Relaxed structures from a DFT study of As on Si's site next to Zr on Si's site in SiO2 (P3221)

They can include metastable forms, forms that only their symmetry keeps from distorting, and reference structures, such as a clean host or a free molecule. Many lattices were held, and may come from another functional. Learned potentials proposed many of the starting structures, and made any amorphous part.

A supercell with the defect (1 As, 96 O, 46 Si and 1 Zr atoms, charge +1), relaxed in r2SCAN:
144
Lattice="-12.2981 4.2602 0 -2.4596 -12.7805 0 7.3788 4.2602 10.8321" pbc="T T T"
Si -10.996 -1.979 0.013
Si -1.187 -2.032 0.014
Si -6.104 -1.941 0.005
Si -8.528 2.254 0.024
As -13.401 -6.349 0.086
Si -3.704 -5.994 0.121
O -4.515 -10.378 0.566
O -11.815 -6.14 0.583
O -2.156 -5.963 0.587
O -7.015 -5.94 0.638
O -12.013 2.477 0.636
O -7.054 2.462 0.641
O -9.552 -1.723 0.678
O -4.644 -1.729 0.662
O -4.56 1.738 1.141
O -9.414 -6.861 1.156
O -12.024 -2.487 1.155
O -7.094 -2.501 1.157
O -2.19 -2.511 1.19
O -9.538 1.758 1.181
O -2.078 -11.211 1.326
O -4.564 -6.487 1.393
Si -3.631 -10.841 1.838
Si -10.847 -6.665 1.836
Si -1.188 -6.49 1.782
Si -3.658 -2.267 1.825
Si -8.538 -2.242 1.826
Si -11.012 1.976 1.803
Si -6.023 1.982 1.798
Si -6.096 -6.406 1.884
O -11.493 -8.007 2.423
O -1.722 -7.887 2.398
O -6.586 -7.844 2.411
O 0.764 -3.669 2.435
O -9.075 -3.629 2.46
O -4.214 -3.641 2.466
O -6.549 0.625 2.491
O -1.691 0.565 2.458
O -3.544 -9.671 2.931
O -10.864 -5.509 2.937
O -5.943 3.128 2.934
O -1.14 -5.391 2.966
O -3.564 -1.171 3.017
O 1.332 -1.159 2.968
O -8.444 -1.121 2.985
O -6.163 -5.329 3.084
Si -7.491 -8.494 3.582
Si -2.623 -8.506 3.591
Si -10.012 -4.298 3.589
Si -0.161 -4.28 3.611
Si -7.517 0.023 3.642
Si -10.025 4.239 3.604
Si -5.132 -4.227 3.666
Si -2.615 -0.038 3.65
O -8.454 -7.38 4.246
O -3.561 -7.375 4.243
O -11.088 -3.236 4.154
O 1.366 1.177 4.184
O -6.029 -3.064 4.319
O -1.045 -3.127 4.306
O -8.459 1.177 4.278
O -3.51 1.153 4.262
O -1.68 -9.13 4.744
O 0.795 -4.948 4.729
O -4.033 3.694 4.706
O -9.092 -4.885 4.782
O -4.169 -4.875 4.793
O -6.615 -0.581 4.84
O -1.645 -0.627 4.8
O -9.123 3.664 4.806
Si 1.254 -6.373 5.318
Si -8.543 -6.264 5.418
Si -3.624 -6.26 5.414
Si -8.496 2.317 5.424
Si -3.522 2.323 5.38
Si 1.317 2.269 5.385
Si -6.086 -1.957 5.486
Si -1.1 -1.997 5.458
O -9.516 -2.031 5.831
O -2.059 2.526 6.018
O 2.789 2.49 6.006
O -7.005 2.65 5.95
O -7.086 -6.004 6.063
O -2.164 -6.018 6.059
O 0.368 -1.754 6.095
O -4.614 -1.739 6.11
O 0.303 -6.803 6.549
O -4.622 -6.788 6.573
O -2.119 -2.477 6.623
O 0.35 1.75 6.574
O -4.523 1.897 6.566
O -7.076 5.986 6.58
O -7.076 -2.476 6.67
O 2.877 -2.443 6.675
Si -8.637 -2.48 7.104
Si -6.019 2.091 7.107
Si -6.083 -6.545 7.206
Si -1.142 -6.521 7.21
Si -3.585 -2.241 7.247
Si -1.108 2.004 7.221
Si 3.748 1.953 7.195
Si 1.376 -2.222 7.274
O -6.579 0.66 7.595
O -9.079 -3.895 7.741
O 3.202 0.569 7.817
O -1.672 -7.886 7.882
O -4.107 -3.63 7.898
O 0.899 -3.646 7.866
O -1.665 0.628 7.863
O -4.174 4.869 7.851
O 3.423 -5.654 8.28
O -5.977 -5.433 8.385
O -1.021 -5.384 8.353
O -3.544 -1.133 8.423
O 3.767 3.018 8.415
O -6.028 3.096 8.378
O -1.062 3.118 8.393
O 1.376 -1.127 8.468
Zr 4.488 -4.203 8.948
Si 2.286 -8.622 8.989
Si -5.026 -4.316 9.016
Si -0.059 -4.27 9.009
Si -2.588 0.014 9.041
Si -5.098 4.249 9.025
Si -0.164 4.292 9.039
Si 2.267 0.092 9.05
O 1.396 -7.424 9.608
O -6.082 -3.173 9.626
O 1.313 1.277 9.593
O -1.123 5.45 9.639
O -0.975 -3.109 9.652
O -3.527 1.148 9.695
O -6.049 5.371 9.681
O 3.454 -2.82 9.776
O -4.143 -4.851 10.25
O 0.869 -4.914 10.169
O -1.673 -0.634 10.209
O 5.689 3.612 10.184
O -4.143 3.651 10.182
O 3.189 -0.33 10.324
O 0.74 3.729 10.258
O -6.585 -0.613 10.412
Si 1.356 -6.321 10.785
Si -1.073 -1.999 10.815
